Relaxed structures: amorphous Si50Ti25La16Sr9 oxide

A learned potential made each cell by melting and quenching, and DFT then relaxed it at 0 K.

A cell of the glass, with its volume free (La6O66Si18Sr3Ti9), relaxed in r2SCAN+rVV10:
102
Lattice="11.2035 0 0 0 11.2035 0 0 0 11.2035" pbc="T T T"
Si 10.148 9.715 0.149
Ti 7.732 10.705 0.108
O 7.99 1.184 0.393
Ti 10.529 4.063 0.412
O 11.027 8.376 0.413
O 2.306 0.952 0.493
Ti 8.073 6.155 0.486
La 5.034 7.23 0.502
Ti 0.459 1.331 0.552
O 0.129 5.735 0.612
O 6.027 10.261 0.575
La 6.455 2.872 0.669
O 3.937 3.134 0.704
O 0.789 3.323 1.051
O 6.567 5.348 1.079
Si 3.441 1.723 1.361
O 9.059 9.962 1.369
O 4.659 0.749 1.715
O 9.355 3.965 1.833
La 2.416 4.935 1.819
O 10.958 1.174 2.096
Si 5.391 10.493 2.171
O 8.884 6.482 2.285
O 5.699 8.782 2.336
O 2.705 2.262 2.726
O 3.838 6.755 2.696
Si 9.309 5.097 3.002
O 6.739 11.156 2.963
O 6.16 2.708 3.063
Sr 7.952 8.515 3.436
O 4.225 10.193 3.417
Si 6.732 1.379 3.74
Ti 4.617 8.068 3.748
O 10.761 5.055 3.765
O 8.181 4.594 4.101
O 1.554 10.311 4.14
La 10.753 0.424 4.224
O 8.318 1.824 4.167
Si 2.57 2.595 4.3
O 6.015 7.258 4.358
O 0.92 2.82 4.509
O 3.254 4.035 4.523
Sr 5.545 4.909 4.62
O 9.191 10.073 4.77
Ti 3.033 10.561 4.937
Si 8.411 3.243 5.006
Si 0.048 4.12 5.039
O 5.949 1.094 5.158
O 2.91 1.277 5.167
O 4.048 8.881 5.541
O 9.905 3.355 5.591
O 3.53 6.453 5.826
O 0.93 4.995 6.017
O 8.773 7.737 5.995
Si 9.511 9.123 6.05
O 7.15 3.218 6.052
O 11.147 9.107 6.199
O 0.245 0.492 6.525
Si 6.583 1.709 6.509
Ti 2.718 4.921 6.567
Si 4.053 7.738 6.719
O 2.37 10.504 6.79
O 7.937 0.933 6.885
O 2.849 3.081 6.97
Si 0.763 10.209 7.076
O 4.989 4.672 7.178
O 5.593 7.298 7.238
Ti 1.757 1.644 7.268
O 8.947 9.882 7.446
O 5.545 1.571 7.72
O 0.32 2.705 7.898
Si 5.668 5.856 8.047
O 3.134 7.974 8.014
Si 8.51 0.067 8.135
O 2.58 5.267 8.3
O 7.308 5.564 8.332
O 8.993 3.43 8.391
Sr 8.17 7.882 8.597
O 0.656 9.935 8.627
O 4.794 10.35 8.644
O 9.705 0.903 8.761
O 2.475 1.338 8.821
Si 10.228 2.426 8.783
Si 5.591 0.458 8.998
La 3.982 3.341 9.195
Si 7.814 4.222 9.184
O 7.215 11.181 9.18
O 6.442 3.475 9.512
O 4.914 6.066 9.455
Ti 2.76 6.772 9.55
O 0.946 7.001 9.636
La 2.69 10.208 9.594
O 9.041 9.741 10.144
O 5.071 1.347 10.218
O 9.545 6.705 10.234
O 10.611 2.592 10.387
O 3.282 8.209 10.635
O 8.503 4.487 10.658
Si 11.022 6.99 10.764
O 7.256 7.552 11.045
O 3.023 5.627 11.068
O 0.017 10.902 11.097

A cell of the glass, with its volume free (La6O66Si18Sr3Ti9), relaxed in r2SCAN+rVV10:
102
Lattice="11.1927 0 0 0 11.1927 0 0 0 11.1927" pbc="T T T"
O 0.257 3.35 0.272
Si 9.356 0.028 0.42
O 6.924 4.944 0.447
La 3.492 0.172 0.541
O 7.882 0.723 0.485
Si 0.63 1.834 0.734
Si 10.255 6.79 0.747
O 4.751 9.061 0.669
O 2.363 7.196 0.987
O 10.469 1.028 1.06
O 4.143 3.767 1.072
Si 8.175 8.713 1.199
O 9.028 3.579 1.265
O 9.257 9.953 1.472
Si 7.503 4.079 1.688
O 0.103 6.013 1.737
O 9.105 7.419 1.726
O 5.572 0.186 1.765
Si 6.943 1.069 1.785
O 6.609 2.673 1.83
O 1.68 1.583 1.915
Si 1.624 6.433 2.238
Ti 5.177 9.342 2.246
O 7.11 8.931 2.412
Si 3.913 4.366 2.561
O 3.359 10.127 2.553
O 2.464 5.114 2.655
O 5.115 5.418 2.84
O 0.675 10.541 2.98
O 7.741 0.783 3.148
O 7.709 4.676 3.166
O 1.475 7.582 3.355
O 4.639 7.924 3.435
Ti 1.939 9.395 3.394
O 4.056 3.116 3.584
Ti 0.836 1.205 3.68
O 0.178 2.988 3.677
Si 5.165 6.528 4.036
La 8.813 10.23 4.141
Sr 8.915 6.455 4.204
O 2.421 1.256 4.561
Sr 7.065 2.685 4.59
O 10.642 0.604 4.797
Si 3.702 2.204 4.882
O 6.488 6.793 4.95
Si 10.768 3.6 5.066
O 4.16 5.714 5.111
O 2.261 9.774 5.15
O 10.275 8.543 5.173
O 9.322 2.947 5.393
O 10.727 5.175 5.428
O 5.009 1.539 5.527
O 8.041 0.698 5.859
O 7.654 9.066 5.933
O 3.201 3.199 6.098
O 0.517 2.805 6.187
Ti 9.616 1.222 6.264
Si 3.668 6.454 6.43
O 4.29 7.984 6.375
O 2.107 6.856 6.457
Ti 6.35 8.069 6.518
Ti 2.451 8.836 6.583
Si 10.39 8.953 6.719
Si 1.878 3.083 6.995
O 9.983 10.488 7.124
O 0.753 8.857 7.33
O 7.099 3.199 7.711
La 0.137 6.098 7.654
O 9.684 7.903 7.753
O 5.813 9.704 7.766
O 3.132 10.002 7.833
O 1.775 4.413 7.885
O 4.162 5.893 7.89
O 6.919 7.136 7.91
La 5.248 1.587 7.968
O 9.626 1.883 8.027
O 1.958 1.973 8.182
Si 8.148 2.258 8.583
Si 4.494 9.705 8.713
O 7.29 0.9 8.829
La 8.092 9.659 8.785
Sr 0.69 11.02 8.813
O 10.885 4.194 9.205
Si 3.748 6.716 9.259
O 2.132 6.953 9.349
O 4.366 8.202 9.35
La 6.824 5.182 9.415
Ti 1.234 3.275 9.559
O 4.578 11.029 9.645
O 4.978 3.33 9.719
O 8.403 3.263 9.865
O 9.762 10.783 10.132
O 2.499 4.198 10.393
O 4.476 5.805 10.408
O 1.399 1.448 10.534
Si 4.076 4.207 10.717
O 1.981 9.799 10.664
O 9.559 5.824 10.841
Ti 1.644 8.093 10.8
Ti 9.767 3.996 10.891
O 7.769 8.607 10.866
O 11.05 7.916 11.075

A cell of the glass, with its volume free (La6O66Si18Sr3Ti9), relaxed in r2SCAN+rVV10:
102
Lattice="11.2138 0 0 0 11.2138 0 0 0 11.2138" pbc="T T T"
Ti 0.42 0.316 0.251
Sr 2.224 8.46 0.344
O 6.742 9.091 0.454
O 0.044 9.692 0.633
O 5.423 3.295 0.686
O 4.227 0.729 0.862
O 7.121 5.206 1.028
O 0.102 4.925 1.224
O 9.733 7.393 1.288
Ti 4.154 2.395 1.624
O 2.616 3.177 1.721
O 1.071 0.664 1.892
Si 10.773 6.279 1.879
O 0.738 7.366 2.188
Ti 10.561 9.077 2.211
O 3.086 9.923 2.206
Sr 5.731 10.289 2.256
O 9.449 10.474 2.472
Si 6.81 5.371 2.635
Si 1.913 10.77 2.857
La 0.612 3.177 2.996
O 5.275 5.718 3.003
O 7.678 6.663 3.031
O 7.584 0.977 3.091
O 10.072 1.822 3.192
O 5.027 2.07 3.251
O 10.105 5.714 3.317
Si 9.16 0.533 3.437
O 7.232 4.01 3.423
O 0.739 9.755 3.415
O 2.986 6.836 3.661
O 2.474 0.72 3.903
Ti 6.658 2.323 3.856
Si 4.505 6.746 4.016
Si 8.976 6.737 3.989
O 9.874 8.12 3.959
O 5.239 8.204 4
O 7.479 9.525 4.248
La 1.014 7.243 4.58
O 0.956 4.757 4.779
O 9.329 0.08 5.023
Si 6.159 9.125 5.007
O 5.205 10.51 5.116
Si 2.416 1.093 5.475
O 8.516 6.55 5.502
O 6.498 1.665 5.604
O 4.665 6.23 5.595
O 1.399 2.324 5.702
Si 5.334 0.601 6.045
O 3.927 1.463 6.062
O 9.172 2.49 6.106
La 9.131 8.899 6.186
O 2.018 10.906 6.181
O 6.512 8.492 6.428
Ti 1.055 4.144 6.455
Ti 9.421 0.824 6.716
O 2.496 7.325 6.704
O 0.127 8.09 6.706
O 6.218 4.15 6.751
O 2.809 4.671 6.814
Si 3.568 6.1 6.807
Ti 7.791 3.338 7.079
O 11.043 5.436 7.131
O 10.764 10.744 7.084
La 6.774 6.408 7.346
Si 1.113 10.72 7.508
O 8.141 10.867 7.487
O 5.628 0.239 7.596
O 8.601 4.773 7.827
Si 1.316 7.878 7.797
O 4.439 6.265 8.143
Si 9.85 5.79 8.22
O 8.996 7.222 8.178
La 4.724 2.857 8.349
O 0.85 3.371 8.294
O 1.653 9.414 8.286
O 1.301 0.81 8.422
O 7.373 2.302 8.422
Si 6.854 10.843 8.497
O 10 1.689 8.618
Si 0.374 2.009 8.984
O 6.477 9.341 8.972
O 1.342 6.986 9.11
O 4.039 1.09 9.525
O 3.495 4.23 9.618
O 10.215 5.52 9.763
O 7.223 0.336 9.911
O 6.173 4.69 9.857
Ti 4.425 5.775 10.025
Ti 8.59 1.554 10.051
O 5.652 7.306 10.181
La 1.24 4.86 10.31
Si 5.787 8.911 10.41
O 0.643 2.12 10.578
O 4.368 9.757 10.585
Si 3.661 0.07 10.671
Sr 8.255 7.12 10.743
O 2.081 10.921 10.788
O 7.97 2.981 11.044
O 9.78 0.678 11.057
O 3.192 6.289 11.135
Si 6.714 3.975 11.211

A cell of the glass, with its volume free (La6O67Si18Sr4Ti9), relaxed in r2SCAN+rVV10:
104
Lattice="11.1822 0 0 0 11.1822 0 0 0 11.1822" pbc="T T T"
O 9.932 0.897 0.025
Si 3.577 9.12 0.007
O 10.652 6.407 0.546
O 8.448 4.755 0.6
Si 0.649 5.269 0.685
Si 9.004 6.239 0.664
O 5.723 2.73 0.91
O 0.142 3.834 1.087
O 10.154 9.548 1.117
Ti 6.525 10.568 1.205
Sr 5.896 5.145 1.375
O 3.147 9.363 1.571
La 9.305 2.865 1.698
O 7.633 0.597 1.886
O 1.617 5.96 1.856
O 7.593 9.186 2.046
O 3.192 1.189 2.06
O 8.668 6.865 2.139
O 2.872 3.693 2.159
O 5.053 10.761 2.242
La 0.723 8.323 2.489
O 5.929 7.232 2.557
Si 3.325 10.742 2.562
O 1.527 10.623 2.672
Si 7.432 7.72 2.811
Ti 9.027 10.47 2.762
O 9.945 0.889 3.024
O 7.37 3.952 3.034
Si 2.477 5.1 2.995
Si 2.588 2.341 3.071
Sr 5.824 1.791 3.182
O 1.085 1.986 3.548
O 3.751 5.902 3.469
O 10.463 9.714 3.677
Ti 0.329 0.198 3.795
O 9.753 3.772 4.12
O 1.47 4.5 4.109
O 7.984 10.408 4.214
O 3.498 10.725 4.199
O 3.628 2.506 4.325
O 0.333 6.915 4.353
O 7.614 7.632 4.406
Si 8.129 3.858 4.453
O 7.643 2.348 4.901
La 5.04 7.399 4.887
O 2.063 8.662 4.881
Ti 0.272 3.534 5.105
O 0.827 11.005 5.511
O 6.056 0.665 5.604
Si 1.329 7.365 5.57
O 7.794 4.85 5.663
Si 8.03 9.811 5.703
La 9.456 6.528 5.837
Ti 2.592 10.325 5.818
O 2.56 6.376 6.021
Si 6.609 2.072 6.132
O 1.616 2.576 6.119
O 6.533 9.358 6.131
Ti 3.46 2.517 6.193
O 9.123 8.764 6.218
O 5.379 3.07 6.345
O 11.149 4.693 6.39
O 4.018 9.254 6.454
O 8.693 11.135 6.493
O 3.652 0.733 6.553
O 10.284 2.156 6.64
Ti 5.247 10.593 6.704
O 4.975 6.014 6.805
O 0.398 7.697 6.839
Si 9.033 1.359 7.203
Si 3.447 5.693 7.217
O 7.62 2.185 7.419
O 3.152 4.095 7.428
La 10.825 9.781 7.454
O 1.946 10.38 7.788
Sr 6.641 4.619 8.026
O 8.594 6.455 8.127
La 0.74 3.367 8.238
O 5.806 10.941 8.348
O 3.01 6.399 8.615
O 9.351 0.764 8.721
O 7.008 8.446 8.863
Si 8.412 7.652 9.181
O 1.926 1.454 9.337
O 9.609 8.781 9.294
Si 1.853 11.013 9.302
O 5.497 2.817 9.497
O 10.154 3.115 9.612
Ti 6.374 9.906 9.713
O 0.384 10.429 9.796
Si 9.348 1.806 9.992
Si 3.004 6.179 10.217
O 2.985 10.332 10.285
O 7.883 2.243 10.537
O 1.579 5.296 10.493
Si 6.255 2.082 10.694
O 8.239 7.103 10.717
O 7.893 10.185 10.726
Ti 9.864 10.198 10.705
O 4.172 5.282 10.805
O 5.891 0.471 10.869
Sr 3.432 2.824 10.9
O 2.885 7.687 10.854
O 5.206 9.142 11.012

A cell of the glass, with its volume free (La6O66Si18Sr3Ti9), relaxed in r2SCAN+rVV10:
102
Lattice="11.1042 0 0 0 11.1042 0 0 0 11.1042" pbc="T T T"
La 10.028 4.141 0.031
O 1.767 6.691 0.01
Si 2.11 5.112 0.182
O 6.624 6.79 0.31
O 10.538 1.781 0.641
Si 0.36 0.451 0.661
La 4.515 9.222 0.665
Sr 11.018 8.1 0.806
O 8.132 2.666 0.896
O 7.089 9.644 0.941
O 6.232 4.394 1.046
O 4.316 2.537 1.219
Si 7.167 5.746 1.386
Ti 6.247 2.504 1.472
O 8.766 5.521 1.469
O 2.019 4.698 1.766
Ti 9.122 1.62 1.993
Ti 3.943 4.121 2.029
O 9.184 10.855 2.085
O 0.826 0.325 2.23
Si 8.139 9.616 2.237
O 8.922 8.226 2.296
O 2.839 9.724 2.356
O 7.276 1.335 2.736
O 5.095 8.303 2.666
O 11.089 6.502 2.774
O 6.895 6.264 2.929
O 4.302 5.816 2.966
Si 2.09 10.942 3.111
O 9.97 2.719 3.169
O 5.581 3.129 3.175
Ti 9.433 6.598 3.308
Si 5.453 6.887 3.325
O 3.305 0.85 3.521
O 7.194 9.949 3.545
O 3.135 3.517 3.623
Si 7.11 0.4 4.077
La 1.956 5.683 4.083
Ti 4.342 2.26 4.246
O 9.163 4.999 4.209
Si 10.136 3.738 4.449
La 4.294 9.63 4.622
O 1.664 10.443 4.615
O 5.661 0.633 4.694
O 0.516 4.136 4.897
O 5.546 7.313 4.881
O 9.733 7.619 4.885
O 8.416 0.612 5.011
O 3.044 7.729 5.405
O 9.629 2.867 5.738
Si 9.434 1.307 6.045
O 4.386 2.772 5.967
O 10.795 0.503 6.308
O 1 6.518 6.332
Ti 10.569 7.462 6.43
O 3.023 5 6.47
O 7.362 6.685 6.475
Si 5.911 7.398 6.451
Ti 1.33 10.577 6.461
O 0.516 9.077 6.694
O 5.694 8.991 6.787
O 3.389 10.55 6.786
O 9.756 5.705 6.987
Ti 2.964 6.929 6.996
Si 3.674 3.627 7.154
O 7.661 4.064 7.323
Si 8.192 5.596 7.318
O 4.906 6.57 7.395
O 8.668 1.414 7.5
O 2.356 2.85 7.746
La 0.699 4.453 7.696
O 9.653 8.061 8.045
Ti 4.578 10.019 8.073
Si 8.36 2.874 8.218
O 3.212 8.389 8.263
O 5.639 0.465 8.445
O 4.632 3.88 8.43
O 1.234 10.966 8.424
O 2.096 6.318 8.696
Sr 9.954 10.456 8.651
O 9.715 3.451 8.878
O 7.943 6.159 8.884
O 7.259 2.439 9.319
Si 9.137 7.223 9.345
Si 6.609 0.981 9.645
La 5.406 5.725 9.71
Si 2.53 7.539 9.731
O 5.955 9.136 9.708
Si 1.997 10.505 9.75
O 3.616 10.615 9.666
O 7.821 10.953 9.847
Sr 3.479 2.295 9.995
O 10.222 6.415 10.171
O 8.607 8.497 10.239
O 1.726 8.949 10.232
O 1.176 4.146 10.368
Si 7.334 9.475 10.427
O 3.996 7.451 10.46
O 1.776 0.582 10.91
O 10.759 10.352 10.988
O 5.888 1.173 11.081
O 3.69 4.728 11.098

A cell of the glass, with its volume free (La4O64Si18Sr4Ti9), relaxed in r2SCAN+rVV10:
99
Lattice="11.087 0 0 0 11.087 0 0 0 11.087" pbc="T T T"
La 4.522 7.19 0.312
O 6.812 0.711 0.353
O 1.547 1.651 0.772
O 1.245 10.073 0.76
O 3.565 3.195 0.932
Si 0.47 0.405 0.964
Si 7.287 2.113 0.974
Ti 1.046 5.58 0.979
Si 4.975 3.897 1.383
O 6.57 6.666 1.408
Si 2.219 2.752 1.781
O 6.057 2.79 1.802
O 1.224 4.01 1.88
O 8.519 2.004 1.989
O 4.113 8.413 2.077
O 4.103 0.405 2.24
O 1.159 6.913 2.211
Sr 6.016 10.117 2.197
O 8.574 7.989 2.295
O 10.836 0.534 2.368
Si 7.717 6.594 2.509
O 4.698 4.953 2.557
O 8.749 5.398 2.803
O 10.907 8.996 3.139
O 8.55 10.395 3.172
Ti 9.294 1.087 3.302
O 2.533 2.266 3.284
Si 9.305 9.005 3.273
Si 0.917 7.851 3.471
Si 3.646 0.991 3.618
Si 3.832 8.425 3.655
O 6.929 6.794 4.021
O 2.235 8.554 4.041
O 10.221 2.312 4.229
Ti 5.239 5.513 4.288
O 4.197 6.942 4.281
O 4.682 9.562 4.342
O 4.897 1.736 4.398
O 6.71 4.104 4.383
O 7.636 1.25 4.542
O 0.241 6.946 4.703
O 2.776 0.31 4.784
La 9.158 4.285 4.802
O 9.102 8.453 4.848
Ti 6.389 2.48 5.02
O 4.178 4.438 5.396
La 1.083 1.667 5.498
Si 10.159 7.481 5.673
O 6.692 9.131 5.738
O 10.122 10.906 5.745
Ti 7.357 7.549 5.771
O 9.113 6.363 6.119
O 6.075 6.308 6.324
O 10.867 3.618 6.535
Sr 3.764 9.933 6.527
O 7.814 2.788 6.564
La 7.872 10.889 6.614
Si 3.977 3.601 6.763
O 10.836 8.452 6.835
Si 11.024 10.115 6.807
O 1.414 10.605 6.849
O 2.771 2.587 6.93
O 5.398 2.682 6.91
O 3.586 7.466 7.372
Ti 4.847 6.34 7.68
O 8.226 8.456 7.689
Si 6.812 2.756 7.824
O 3.992 4.687 8.007
Si 11 3.528 8.129
O 6.218 10.048 8.264
O 10.215 10.503 8.293
O 0.13 1.869 8.46
O 7.045 1.354 8.588
O 6.614 4.074 8.728
O 1.148 4.272 8.804
Sr 1.65 6.637 8.791
O 10.065 6.594 8.81
O 9.648 3.998 8.946
Ti 9.713 8.395 8.948
O 5.773 7.06 9.133
Si 0.021 0.474 9.262
Ti 6.832 8.592 9.262
O 1.533 10.97 9.477
O 4.44 0.87 9.585
Sr 2.717 2.551 9.552
O 0.354 8.659 9.746
Ti 5.948 0.162 9.798
Si 9.605 5.386 9.807
O 2.914 8.623 10.155
O 8.506 8.632 10.184
Si 6.967 4.428 10.278
O 8.05 5.621 10.253
Si 1.626 9.519 10.35
O 5.937 9.399 10.65
O 10.503 0.583 10.761
O 7.702 3.144 10.898
O 2.438 5.825 11.028
O 5.522 4.618 11.06
O 10.608 5.479 11.062
